Relaxed crystal structures

CsAg3Te2 (C2/m), relaxed in r2SCAN:
{"group": "C2/m", "cell": {"a": 17.729, "b": 4.639, "c": 9.556, "beta": 111.51}, "sites": [["Cs", "4i", 0.1351, 0, 0.0465], ["Ag", "4i", 0.0631, 0, 0.414], ["Ag", "4i", 0.3078, 0, 0.5418], ["Ag", "4i", 0.4147, 0, 0.3824], ["Te", "4i", 0.1981, 0, 0.6892], ["Te", "4i", 0.4767, 0, 0.7635]]}

RbCu3Te2 (C2/m), relaxed in r2SCAN:
{"group": "C2/m", "cell": {"a": 16.409, "b": 4.276, "c": 8.917, "beta": 110.44}, "sites": [["Rb", "4i", 0.1354, 0, 0.047], ["Cu", "4i", 0.0612, 0, 0.4228], ["Cu", "4i", 0.3032, 0, 0.5249], ["Cu", "4i", 0.4195, 0, 0.409], ["Te", "4i", 0.1977, 0, 0.6805], ["Te", "4i", 0.4764, 0, 0.7507]]}

CsCu3Te2 (C2/m), relaxed in r2SCAN:
{"group": "C2/m", "cell": {"a": 16.525, "b": 4.296, "c": 9.24, "beta": 109.39}, "sites": [["Cs", "4i", 0.1364, 0, 0.0455], ["Cu", "4i", 0.0627, 0, 0.4241], ["Cu", "4i", 0.3025, 0, 0.523], ["Cu", "4i", 0.4201, 0, 0.4141], ["Te", "4i", 0.1952, 0, 0.6702], ["Te", "4i", 0.4752, 0, 0.7399]]}

NaCu3Te2 (C2/m), relaxed in r2SCAN:
{"group": "C2/m", "cell": {"a": 16.048, "b": 4.186, "c": 8.694, "beta": 116.85}, "sites": [["Na", "4i", 0.1283, 0, 0.0893], ["Cu", "4i", 0.0551, 0, 0.4161], ["Cu", "4i", 0.3074, 0, 0.5339], ["Cu", "4i", 0.4139, 0, 0.3978], ["Te", "4i", 0.2096, 0, 0.7005], ["Te", "4i", 0.4948, 0, 0.7804]]}

RbAu3Te2 (P-3m1), relaxed in r2SCAN:
{"group": "P-3m1", "cell": {"a": 6.368, "c": 5.833}, "sites": [["Rb", "1b", 0, 0, 0.5], ["Au", "3e", 0.5, 0, 0], ["Te", "2d", "1/3", "2/3", 0.3198]]}

LiCu3Te2 (I-42d), relaxed in r2SCAN:
{"group": "I-42d", "cell": {"a": 6.249, "c": 12.022}, "sites": [["Li", "4a", 0, 0, 0], ["Cu", "4b", 0, 0, 0.5], ["Cu", "8c", 0, 0, 0.2618], ["Te", "8d", 0.2479, 0.25, 0.125]]}

LiAg3Te2 (Pc), relaxed in r2SCAN:
{"group": "Pc", "cell": {"a": 8.222, "b": 4.462, "c": 8.902, "beta": 123.84}, "sites": [["Li", "2a", 0.018, 0.9206, 0.371], ["Ag", "2a", 0.9917, 0.6149, 0.6314], ["Ag", "2a", 0.3564, 0.6231, 0.9947], ["Ag", "2a", 0.6731, 0.9296, -0.0069], ["Te", "2a", 0.266, 0.8902, 0.2394], ["Te", "2a", 0.7436, 0.5768, 0.7571]]}

LiCu3Te2 (R-3m), relaxed in r2SCAN:
{"group": "R-3m", "cell": {"a": 4.219, "c": 21.741}, "sites": [["Li", "3a", 0, 0, 0], ["Cu", "3b", 0, 0, 0.5], ["Cu", "6c", 0, 0, 0.1313], ["Te", "6c", 0, 0, 0.2542]]}
